Relaxed surfaces of InVO4 (C2/m)

Miller indices refer to the conventional cell with roughly a = 10.3 Å, b = 9.4 Å, c = 7.1 Å, beta = 104.9°. A slab's termination, or an adsorbate's site, needn't be the most stable one. Unless it was free, the lattice is the bulk crystal's, which may come from another functional.

A (110) slab (8 In, 32 O and 8 V atoms), relaxed in PBEsol:
48
Lattice="6.9842 0 0 -1.3345 6.9302 0 0 0 26.7892" pbc="T T F"
O 1.499 0.921 7.458
O 5.322 5.469 7.623
O 5.542 1.299 7.744
O 0.338 3.672 7.697
O 3.12 3.097 7.847
O 2.553 6.016 7.851
In 0.464 5.832 7.964
In 5.196 3.34 8.078
V 1.605 2.443 8.205
V 4.068 6.623 8.281
O 1.369 2.236 9.851
O 4.334 6.591 9.933
O 0.546 5.952 10.025
O 4.925 3.581 10.132
V 0.921 5.893 11.648
V 4.737 3.124 11.722
O 5.998 1.897 11.972
In 1.156 2.271 11.954
O 3.265 2.401 11.968
O 2.432 6.483 12.011
In 4.511 6.682 12.027
O 0.772 4.315 12.201
O 1.044 0.085 12.454
O 4.743 4.643 12.638
O 0.907 2.288 14.152
O 4.605 6.845 14.335
O 4.878 2.616 14.588
In 1.139 0.248 14.763
O 3.217 0.447 14.779
O 2.384 4.529 14.822
In 4.493 4.659 14.835
O -0.348 5.033 14.818
V 4.729 1.037 15.141
V 0.912 3.806 15.068
O 0.724 3.349 16.657
O 5.104 0.978 16.764
O 1.316 0.34 16.856
O 4.28 4.694 16.938
V 1.582 0.307 18.508
V 4.044 4.487 18.584
In 0.454 3.59 18.711
In 5.186 1.098 18.825
O 3.096 0.914 18.938
O 2.53 3.833 18.943
O 0.108 5.632 19.045
O 5.311 3.258 19.092
O 0.328 1.461 19.166
O 4.15 6.009 19.331

A (001) slab (8 In, 32 O and 8 V atoms), relaxed in PBEsol with the first 23 atoms held:
48
Lattice="6.9842 0 0 -0.6174 6.9569 0 0 0 28.369" pbc="T T F"
O -0.219 4.608 11.716
O 1.757 6.768 11.716
O 2.745 3.879 11.881
In -0.397 6.755 12.094
O 0.017 1.903 12.254
O 4.473 6.772 12.254
V -0.219 3.373 12.991
V 2.988 6.877 12.991
O 3.369 1.39 13.729
O 5.28 3.478 13.729
In 3.166 3.495 13.889
O 0.023 6.371 14.102
O 1.011 3.482 14.267
O 2.988 5.642 14.267
V -0.153 6.532 15.761
O 3.072 3.581 16.136
O 0.844 1.128 16.232
O 5.318 6.017 16.232
In 0.859 3.212 16.402
In 3.244 5.817 16.402
O 3.877 0.944 16.573
O 5.77 3.012 16.573
O 1.031 5.448 16.669
O 6.545 0.402 7.281
V 6.125 0.787 8.769
O 4.512 0.266 9.075
O 6.501 2.439 9.075
O 1.674 4.859 9.407
In 2.561 0.06 9.644
In 6.534 4.4 9.644
O 2.502 2.182 9.699
O 4.415 4.272 9.699
O -0.309 6.674 9.828
V 2.887 3.75 10.188
V 4.256 2.497 17.025
O 1.052 3.424 18.595
O 3.049 5.607 18.595
O 4.08 2.658 18.663
In 0.91 5.559 18.838
O 1.328 0.644 19.213
O 5.842 5.577 19.213
V 1.077 2.161 19.911
V 4.309 5.693 19.911
O 4.63 0.198 20.722
In 4.464 2.307 20.662
O 6.579 2.328 20.722
O 2.345 2.394 20.997
O 4.189 4.41 20.997

A (010) slab (12 In, 48 O and 12 V atoms), relaxed in PBEsol:
72
Lattice="7.0575 0 0 2.6413 9.9603 0 0 0 30.4938" pbc="T T F"
O 5.053 0.084 7.234
O 4.645 9.876 7.234
In 0 0 7.811
V 3.529 0 8.122
O 3.415 1.384 9.086
O 7.175 1.55 9.128
O 2.524 8.41 9.128
O 6.284 8.576 9.086
O 5.406 3.133 10.513
O 4.293 6.827 10.513
V 6.933 2.379 10.566
In 3.342 2.77 10.64
In 6.357 7.19 10.64
V 2.766 7.581 10.566
O 1.289 3.48 10.674
O 8.41 6.481 10.674
O 7.024 1.396 11.912
O 3.408 4.497 11.935
O 6.291 5.464 11.935
O 2.675 8.564 11.912
O 3.05 1.28 12.042
O 6.648 8.681 12.042
In 1.321 4.98 12.261
V 4.849 4.98 12.845
V 3.529 0 12.984
In 0 0 13.472
O 4.989 0.5 13.837
O 1.157 3.599 13.849
O 5.276 3.676 13.786
O 4.423 6.284 13.786
O 8.542 6.362 13.849
O 4.709 9.46 13.837
O 7.184 1.414 15.247
O 2.968 2.072 15.247
In 5.06 2.163 15.247
V 1.419 2.732 15.247
V 8.28 7.228 15.247
In 4.639 7.797 15.247
O 6.731 7.888 15.247
O 2.514 8.546 15.247
O 1.157 3.599 16.645
O 8.542 6.362 16.645
O 4.989 0.5 16.656
O 5.276 3.676 16.707
O 4.423 6.284 16.707
O 4.709 9.46 16.656
In 0 0 17.021
V 3.529 0 17.51
V 4.849 4.98 17.649
In 1.321 4.98 18.233
O 3.05 1.28 18.452
O 6.648 8.681 18.452
O 7.024 1.396 18.582
O 3.408 4.497 18.558
O 6.291 5.464 18.558
O 2.675 8.564 18.582
O 1.289 3.48 19.819
O 8.41 6.481 19.819
V 6.933 2.379 19.928
In 3.342 2.77 19.854
In 6.357 7.19 19.854
V 2.766 7.581 19.928
O 5.406 3.133 19.981
O 4.293 6.827 19.981
O 3.415 1.384 21.408
O 7.175 1.55 21.366
O 2.524 8.41 21.366
O 6.284 8.576 21.408
V 3.529 0 22.372
In 0 0 22.682
O 5.053 0.084 23.26
O 4.645 9.876 23.26
